Relaxed crystal structures

Ba8V7O22 (C2/m), relaxed in r2SCAN+U:
{"group": "C2/m", "cell": {"a": 10.033, "b": 5.775, "c": 19.443, "beta": 100.34}, "sites": [["Ba", "4i", 0.1198, 0, 0.3157], ["Ba", "4i", 0.1808, 0, 0.5435], ["Ba", "4i", 0.3171, 0, 0.9526], ["Ba", "4i", 0.391, 0, 0.1674], ["V", "2a", 0, 0, 0], ["V", "4i", 0.046, 0, 0.1339], ["V", "4i", 0.2549, 0, 0.7679], ["V", "4i", 0.4626, 0, 0.3963], ["O", "4i", 0.0992, 0, 0.7998], ["O", "4i", 0.1713, 0, 0.0615], ["O", "4i", 0.2558, 0, 0.68], ["O", "4i", 0.3174, 0, 0.4317], ["O", "4i", 0.4113, 0, 0.3083], ["O", "8j", 0.0532, 0.2258, 0.934], ["O", "8j", 0.0545, 0.2561, 0.4241], ["O", "8j", 0.1495, 0.2509, 0.1921]]}
